Relaxed structures: amorphous Si49B21La15Ti15 oxide

A learned potential made each cell by melting and quenching, and DFT then relaxed it at 0 K.

A cell of the glass, with its volume free (B7La5O62Si17Ti5), relaxed in r2SCAN+rVV10:
96
Lattice="10.9904 0 0 0 10.9904 0 0 0 10.9904" pbc="T T T"
B 8.748 7.497 0.03
Si 7.814 0.623 0.367
O 2.689 5.087 0.434
O 7.24 4.651 0.772
O 5.347 9.956 0.859
O 6.5 1.404 0.992
O 9.519 7.875 1.075
Si 5.007 8.342 1.139
O 0.264 6.271 1.293
O 4.785 5.074 1.424
O 1.053 9.798 1.498
B 3.452 5.256 1.578
O 8.326 10.702 1.614
Si 5.471 0.331 1.74
O 6.268 7.405 1.701
B 10.409 7.19 1.875
O 4.186 1.223 2.055
Ti 6.577 5.638 2.223
O 3.992 8.306 2.35
O 2.836 5.496 2.797
O 8.166 6.029 3.036
O 1.884 0.685 3.069
O 2.818 3.165 3.1
Si 1.176 10.215 3.087
Si 7.801 10.416 3.13
O 6.184 10.77 3.104
O 10.488 7.415 3.206
Si 3.154 1.606 3.277
O 7.94 8.86 3.5
B 2.348 4.389 3.554
O 10.688 10.584 3.663
O 5.865 5.046 3.876
O 1.846 9.109 4.007
Ti 8.699 7.303 4.21
O 8.389 0.331 4.329
La 5.401 8.372 4.263
O 1.542 4.675 4.554
O 3.868 1.266 4.683
La 1.481 6.978 4.7
Si 9.891 0.072 4.978
Si 6.21 4.456 5.336
O 7.339 7.16 5.379
O 5.739 2.895 5.522
O 3.838 7.314 5.606
O 10.024 7.17 5.736
O 10.183 1.398 5.793
O 6.008 9.9 5.765
O 7.739 4.424 5.852
Si 4.389 2.072 5.983
O 9.832 9.775 6.008
O 3.238 3.117 6.418
O 5.445 5.338 6.503
La 8.473 2.411 6.832
Si 10.219 8.414 6.772
Si 4.254 6.402 6.852
B 6.733 9.892 6.851
O 4.775 1.097 7.195
O 2.897 5.616 7.242
O 0.775 8.327 7.307
O 7.326 0.067 7.441
La 7.83 6.24 7.57
Si 2.72 4.031 7.655
O 6.988 8.818 7.699
O 1.13 3.857 7.85
O 9.486 4.423 7.973
O 4.985 7.224 8.083
O 9.351 8.147 8.102
Ti 5.933 0.863 8.598
O 10.338 2.147 8.682
Si 10.754 3.746 8.688
O 6.682 2.402 8.765
O 2.8 8.179 8.766
Si 1.221 8.057 8.868
Ti 8.206 9.565 8.946
O 3.596 3.763 8.96
O 9.662 10.696 9.012
O 4.678 9.877 9.115
Si 4.332 8.259 9.16
O 0.847 6.586 9.421
O 6.792 5.152 9.505
Si 10.186 0.998 9.814
O 4.572 1.036 10.003
O 0.711 9.122 9.967
B 4.002 10.791 9.978
O 7.21 10.885 10.029
O 0.043 4.084 10.26
O 8.015 8.428 10.346
La 5.151 3.559 10.483
O 0.564 0.668 10.603
B 7.573 5.327 10.59
O 8.67 6.181 10.586
O 4.637 7.746 10.658
O 2.882 10.433 10.65
O 9.057 1.53 10.879
Ti 0.985 5.493 10.865
Si 1.304 10.255 10.969

A cell of the glass, with its volume free (B8La6O65Si17Ti5), relaxed in r2SCAN+rVV10:
101
Lattice="10.9146 0 0 0 10.9146 0 0 0 10.9146" pbc="T T T"
Si 1.709 6.818 0.031
O 10.744 1.761 0.097
Ti 6.619 2.882 0.152
O 2.781 5.622 0.372
Si 5.921 6.044 0.369
O 5.393 1.571 0.53
O 9.156 8.424 0.552
O 7.383 6.612 0.835
O 1.769 8.051 1.07
O 6.276 8.957 1.112
O 3.846 3.488 1.195
Si 7.656 8.164 1.251
Si 4.342 2.006 1.702
O 4.96 6.122 1.678
O 3.12 0.953 1.87
La 4.183 8.432 1.937
O 7.039 3.28 1.968
O 1.03 10.586 2.048
La 9.613 2.369 2.283
O 1.273 5.058 2.291
Ti 3.143 5.228 2.255
O 8.737 0.181 2.463
La 10.813 8.587 2.656
Si 1.748 0.9 2.84
O 8.157 8.496 2.812
O 0.856 2.193 2.86
O 5.156 1.971 3.116
O 3.118 6.685 3.323
Si 6.373 2.99 3.439
O 9.864 4.36 3.442
Si 8.048 10.056 3.438
O 3.21 3.865 3.564
Si 0.298 5.176 3.599
O 6.548 10.406 3.914
O 0.216 6.75 3.999
O 4.159 9.214 4.112
O 7.658 2.455 4.316
O 5.725 4.171 4.322
O 2.231 0.588 4.383
O 1.208 9.322 4.487
B 2.64 4.416 4.615
O 9.107 9.851 4.68
O 1.293 4.557 4.881
Si 5.386 9.873 4.929
B 1.874 10.348 5.065
O 5.446 6.517 5.306
La 2.473 7.578 5.479
O 3.44 4.992 5.622
Si 5.129 4.96 5.592
Si 8.192 3.004 5.773
O 7.927 4.597 5.832
B 6.383 7.375 5.807
O 6.125 8.698 5.777
O 4.889 0.195 5.872
O 9.749 2.565 5.931
O 7.58 6.933 6.318
Si 9.355 9.801 6.272
O 2.335 10.236 6.346
B 8.319 5.773 6.392
O 10.136 8.433 6.58
O 10.307 0.107 6.739
Ti 3.428 0.894 6.727
O 7.298 2.258 6.879
Si 10.592 1.659 7.018
O 1.261 1.955 6.967
O 3.868 2.677 6.99
O 9.511 5.811 7.043
O 7.929 9.995 6.997
O 5.48 4.474 7.065
O 0.989 6.567 7.205
La 1.755 4.235 7.371
O 3.91 7.604 7.364
Si 10.411 7.115 7.484
B 4.76 3.519 7.88
B 6.688 1.949 8.055
O 3.866 0.383 8.406
Si 7.182 10.171 8.412
O 10.011 2.191 8.459
O 5.637 9.636 8.548
O 7.064 0.826 8.734
O 5.723 2.708 8.657
O 3.813 4.211 8.801
O 9.897 7.504 8.978
B 4.461 10.227 8.988
Ti 3.945 7.74 9.071
O 2.233 7.301 9.495
O 8.071 9.383 9.473
O 1.2 4.351 9.658
Si 9.528 8.8 9.898
O 3.738 9.524 9.927
O 10.731 9.832 9.852
Si 9.788 2.556 10.017
O 5.22 6.923 10.103
O 2.568 2.127 10.157
O 9.874 4.187 10.322
B 0.11 4.91 10.314
Ti 2.962 3.775 10.373
La 1.553 0.073 10.618
O 8.258 2.315 10.559
O 6.136 4.555 10.672
O 0.219 6.136 10.898

A cell of the glass, with its volume free (B7La5O66Si18Ti6), relaxed in r2SCAN+rVV10:
102
Lattice="11.289 0 0 0 11.289 0 0 0 11.289" pbc="T T T"
O 10.833 6.163 0.017
O 5.8 9.445 0.225
O 10.903 10.684 0.168
B 2.704 2.123 0.422
Si 9.436 10.09 0.489
O 8.417 0.079 0.603
O 0.069 3.625 0.582
O 8.916 4.455 0.633
O 4.03 2.269 0.726
Si 10.417 4.924 0.994
O 7.577 6.848 0.974
B 5.503 10.415 1.015
O 1.82 1.611 1.346
O 3.678 5.467 1.254
O 5.144 0.031 1.763
Si 8.32 1.03 1.932
O 6.992 1.957 1.893
O 9.525 9.361 1.926
O 9.7 1.906 2.158
Ti 0.34 2.041 2.256
Ti 5.214 2.076 2.274
O 10.589 5.372 2.501
Si 7.1 7.133 2.521
Si 4.557 5.345 2.637
O 5.576 6.597 2.593
O 5.184 3.862 2.677
O 7.164 8.734 2.807
Si 8.513 9.614 3.202
O 8.17 11.235 3.158
O 0.379 0.64 3.375
O 0.795 3.308 3.54
O 7.972 6.309 3.595
B 10.687 5.913 3.761
O 3.617 5.578 3.905
O 0.121 7.07 3.905
O 4.757 1.467 3.989
O 0.942 9.543 4.381
O 7.958 3.525 4.474
O 9.081 9.207 4.615
Si 0.906 11.125 4.727
O 10.144 5.241 4.826
La 9.923 2.231 4.884
Si 0.893 8.051 4.928
O 2.439 0.346 4.969
O 2.942 2.956 4.997
Si 1.484 3.591 5.024
Ti 8.086 5.173 5.042
O 2.442 7.596 5.134
Si 3.601 1.465 5.166
Si 3.011 6.101 5.28
O 1.662 5.172 5.478
O 6.33 5.118 5.682
O 11.1 0.17 5.829
O 8.468 1.04 5.846
O 0.469 3.1 6.157
La 6.674 2.192 6.385
O 0.221 7.882 6.436
O 4.243 1.441 6.639
O 3.971 5.947 6.56
La 8.941 10.306 6.601
O 8.621 6.297 6.82
O 9.073 3.642 6.889
Si 5.428 5.334 7.005
O 6.579 11.052 7.061
La 10.831 5.154 7.181
O 5.297 3.899 7.72
O 6.183 6.458 7.925
Si 0.262 8.502 7.955
Si 7.778 6.717 8.13
B 8.921 3.112 8.184
O 10.52 9.641 8.256
O 1.791 8.884 8.434
O 7.872 2.407 8.521
O 8.089 8.278 8.5
Si 6.304 10.784 8.602
La 4.103 2.257 8.89
O 11.234 7.104 8.858
O 5.511 9.344 8.877
O 10.061 3.484 9.035
O 1.225 4.342 8.955
O 7.818 10.477 9.243
O 5.487 0.62 9.405
O 8.245 5.875 9.455
B 8.343 9.235 9.472
O 3.533 4.627 9.595
B 2.229 5.02 9.569
Si 1.93 9.425 9.97
O 1.473 10.97 10.036
O 11.051 1.299 10.082
Ti 0.236 3.012 10.061
Si 4.908 8.816 10.246
O 1.99 6.184 10.267
Si 0.556 6.977 10.387
O 4.957 7.232 10.436
B 0.261 0.107 10.506
O 2.186 2.46 10.471
O 3.428 9.376 10.518
O 9.006 8.997 10.642
Ti 4.454 5.571 10.927
O 0.979 8.449 10.881
O 5.999 4.701 11.067
Ti 7.667 5.463 11.122

A cell of the glass, with its volume free (B7La5O62Si17Ti5), relaxed in r2SCAN+rVV10:
96
Lattice="10.927 0 0 0 10.927 0 0 0 10.927" pbc="T T T"
Ti 9.003 2.556 0.832
La 1.376 0.794 0.876
Ti 5.318 6.294 0.942
Si 3.308 8.837 1.031
O 9.398 0.77 1.143
O 5.14 2.112 1.291
O 2.628 3.25 1.437
O 3.935 7.398 1.375
O 4.381 10.036 1.359
O 4.871 4.668 1.463
O 0.592 5.084 1.505
O 1.896 9.196 1.771
O 6.776 6.847 1.887
Si 4.203 3.28 1.969
O 8.231 3.499 2.14
Si 1.282 3.797 2.23
O 6.954 0.097 2.266
O 0.274 2.522 2.256
Si 5.509 10.359 2.507
Ti 8.876 10.613 2.53
O 8.449 8.815 2.642
Si 7.154 7.928 3.027
O 10.857 10.289 3.019
O 5.838 8.913 3.205
Si 1.077 9.122 3.239
O 2.189 1.137 3.47
O 4.123 3.27 3.563
O 4.638 0.095 3.713
O 1.625 4.314 3.718
O 0.567 7.707 3.725
Ti 8.151 3.962 3.876
O 8.631 5.826 3.911
O 8.86 0.769 4.053
Si 3.108 0.115 4.254
O 9.789 3.616 4.299
O 2.305 9.612 4.253
B 7.632 1.135 4.632
La 0.225 1.774 4.616
O 7.217 2.437 4.628
O 7.112 7.481 4.607
La 10.916 5.827 4.852
Ti 3.155 4.094 4.984
B 7.82 6.281 5.01
O 4.193 5.775 5.068
O 6.853 5.128 5.222
O 6.943 0.234 5.371
O 3.449 0.295 5.845
O 2.166 2.758 5.902
Si 5.378 5.13 5.944
La 5.674 9.326 5.866
O 4.783 3.617 6.103
O 1.841 5.038 6.194
O 8.661 6.474 6.191
O 10.905 3.5 6.502
B 1.459 3.748 6.765
La 6.277 2.097 7.036
O 8.337 2.974 7.2
Si 2.814 0.381 7.343
O 6.777 8.064 7.252
O 1.197 0.523 7.353
O 5.579 5.654 7.474
Si 8.151 7.303 7.518
Si 9.8 3.32 7.716
O 9.334 8.41 7.766
O 6.084 10.83 7.844
O 9.677 10.697 7.893
O 3.682 1.565 8.017
O 3.291 9.874 7.962
O 1.67 3.629 8.169
B 9.003 9.602 8.341
O 3.794 7.399 8.355
Si 10.921 0.6 8.525
O 9.86 4.735 8.51
O 10.369 2.105 8.617
Si 4.6 6.023 8.713
O 8.164 6.364 8.841
O 3.519 4.863 8.93
B 2.193 4.533 9.013
Si 3.822 8.84 9.085
B 9.259 5.695 9.279
O 7.999 9.693 9.286
Si 6.461 10.213 9.283
B 3.867 1.808 9.375
O 5.127 2.441 9.574
O 5.343 9.072 9.591
O 0.471 0.042 9.922
O 1.447 5.079 10.027
O 5.463 6.227 10.073
O 3.058 1.391 10.323
O 2.886 8.932 10.397
O 6.267 0.323 10.518
O 9.86 5.987 10.483
O 7.471 2.585 10.743
Si 6.017 1.886 10.846
O 10.324 3.431 10.864
Si 0.092 4.911 10.886

A cell of the glass, with its volume free (B8La6O65Si17Ti5), relaxed in r2SCAN+rVV10:
101
Lattice="10.9759 0 0 0 10.9759 0 0 0 10.9759" pbc="T T T"
O 1.799 5.312 0.015
Si 6.134 0.825 0.156
Si 1.528 6.815 0.422
O 0.157 0.236 0.52
Si 3.766 8.742 0.52
O 6.869 2.259 0.625
Ti 2.02 3.557 0.642
O 6.971 10.504 0.83
O 2.849 7.516 1.036
O 5.277 8.478 1.037
O 0.373 3.365 1.072
O 8.239 4.482 1.089
O 3.155 10.115 1.099
O 5.525 4.533 1.227
O 2.482 1.734 1.331
La 9.872 9.322 1.321
Si 6.896 3.64 1.452
O 0.322 7.066 1.526
O 5.082 0.808 1.692
Si 6.531 9.22 1.741
Si 3.461 0.556 1.833
O 7.838 8.255 1.935
O 2.833 4.171 2.337
La 0.207 1.797 2.653
O 9.171 0.141 2.84
O 6.69 3.342 3.032
Si 0.111 6.831 3.134
O 2.912 0.235 3.349
O 9.609 6.175 3.331
O 6.229 9.583 3.303
Ti 4.619 3.961 3.411
O 9.818 3.698 3.473
O 1.264 5.865 3.644
O 4.416 2.336 3.738
B 9.214 4.863 3.666
O 10.917 8.351 3.669
Si 2.068 4.471 3.813
La 6.369 0.952 3.906
B 9.375 10.883 4.183
O 1.253 3.186 4.304
O 7.977 4.955 4.302
La 7.6 7.901 4.355
B 7.239 3.727 4.472
O 3.464 4.79 4.599
B 3.096 0.041 4.692
O 10.329 0.661 4.849
O 8.783 9.837 4.853
O 7.77 2.554 4.99
O 5.915 4.172 5.075
O 4.411 0.074 5.21
O 2.082 10.74 5.497
O 5.974 6.716 5.739
O 3.679 7.709 5.811
La 0.315 9.485 5.752
La 10.195 2.943 5.946
O 10.463 5.214 5.92
O 1.065 7.01 6.149
O 5.727 9.018 6.186
Si 5.997 5.196 6.366
B 5.029 7.737 6.433
Si 5.023 10.418 6.603
B 0.118 6.076 6.684
Si 2.51 7.339 6.877
O 6.169 0.549 6.95
O 7.443 4.778 7.07
O 0.934 2.508 7.401
O 4.924 5.074 7.547
O 8.07 2.103 7.747
O 2.089 8.721 7.687
O 4.935 7.459 7.817
O 10.258 8.771 7.817
O 4.023 10.401 7.836
O 8.295 10.402 7.806
O 2.865 6.18 7.905
O 10.816 6.204 8.034
Si 7.332 0.691 8.098
O 3.174 2.159 8.249
B 4.28 6.244 8.216
B 1.78 2.304 8.379
Ti 7.47 3.671 8.495
Si 2.933 9.634 8.746
Si 9.545 9.95 8.701
O 10.444 0.294 8.955
O 5.683 3.091 9.069
Ti 10.364 7.4 9.266
Si 4.265 2.289 9.423
O 1.891 10.625 9.449
O 9.019 3.908 9.48
O 6.976 0.654 9.648
O 1.295 2.112 9.748
O 4.402 6.126 9.715
O 6.985 5.136 9.916
O 3.708 8.824 9.891
Si 0.7 0.593 10.017
O 9.325 9.061 10.038
O 0.898 7.733 10.19
O 4.675 0.981 10.27
Ti 5.154 4.726 10.313
O 3.706 3.457 10.431
Si 8.521 5.037 10.55
O 9.344 6.399 10.462

A cell of the glass, with its volume free (B7La5O64Si17Ti6), relaxed in r2SCAN+rVV10:
99
Lattice="10.9464 0 0 0 10.9464 0 0 0 10.9464" pbc="T T T"
O 9.24 0.891 0.025
Si 4.899 9.596 0.042
Si 0.328 7.687 0.152
Si 7.233 7.843 0.219
B 10.227 5.101 0.39
O 10.235 8.689 0.797
O 3.544 9.043 0.8
Ti 9.128 10.274 0.839
O 5.679 10.62 0.998
O 1.64 7.415 1.104
La 10.536 2.337 1.379
O 2.898 2.909 1.459
O 4.646 5.4 1.512
O 7.144 7.38 1.745
O 10.306 5.062 1.806
O 10.641 0.058 1.984
Si 2.65 8.352 2.019
O 7.971 10.509 2.248
Si 6.435 0.023 2.379
O 6.478 1.615 2.707
O 3.456 7.285 2.918
O 1.883 9.471 2.862
Ti 4.309 5.6 3.139
O 3.84 0.865 3.159
Ti 3.012 2.513 3.173
O 1.269 1.695 3.271
Si 9.838 5.103 3.341
Si 7.294 7.013 3.279
Ti 0.781 10.862 3.352
O 4.747 3.541 3.484
O 2.47 4.496 3.559
O 8.505 5.947 3.611
O 5.558 10.221 3.553
O 9.616 3.51 3.714
Si 5.957 2.57 3.901
O 5.974 6.296 3.914
O 7.767 8.435 3.883
B 4.338 10.751 3.893
O 0.11 5.621 4.255
O 7.205 3.463 4.394
O 10.47 10.514 4.633
O 8.825 1.294 4.843
Si 1.419 4.805 4.761
Si 8.657 2.891 4.941
O 3.599 10.277 4.937
B 9.227 10.937 4.983
O 5.555 1.681 5.225
B 8.078 8.694 5.178
O 3.25 2.229 5.367
O 0.948 3.414 5.472
O 8.343 10.037 5.559
O 2.211 5.634 5.848
B 4.41 1.68 5.963
O 3.382 7.838 6.049
O 8.018 7.764 6.115
Si 3.846 9.378 6.293
Si 1.927 2.479 6.368
O 8.706 3.507 6.395
La 7.043 5.572 6.39
O 1.246 1.018 6.536
O 4.858 4.77 6.532
O 5.359 9.441 6.749
Si 2.412 6.845 6.868
O 4.32 1.159 7.199
O 0.924 7.403 7.198
O 2.686 9.861 7.335
O 2.516 3.252 7.642
Si 1.408 10.779 7.639
O 0.073 9.824 7.719
La 7.208 9.544 7.927
Ti 3.97 4.428 7.99
O 8.58 5.263 8.238
O 3.111 6.237 8.203
O 6.969 7.29 8.337
Si 0.11 8.286 8.269
O 5.334 3.124 8.615
O 9.534 7.81 8.558
O 6.863 0.919 8.657
O 10.743 1.988 8.774
Ti 5.104 1.134 8.884
La 8.641 2.865 8.874
Si 8.351 6.681 8.916
O 1.646 0.508 9.086
O 5.341 5.259 9.342
B 0.872 1.6 9.424
O 4.851 10.222 9.515
B 5.941 4.017 9.554
O 0.943 8.228 9.68
O 3.048 4.226 10.112
O 4.017 1.701 10.333
O 6.965 3.661 10.289
La 3.71 6.393 10.545
O 8.094 6.64 10.523
O 1.345 2.238 10.599
O 10.74 6.195 10.711
O 7.869 9.27 10.701
Si 2.925 2.773 10.781
O 9.856 3.963 10.751
O 5.634 8.091 10.797
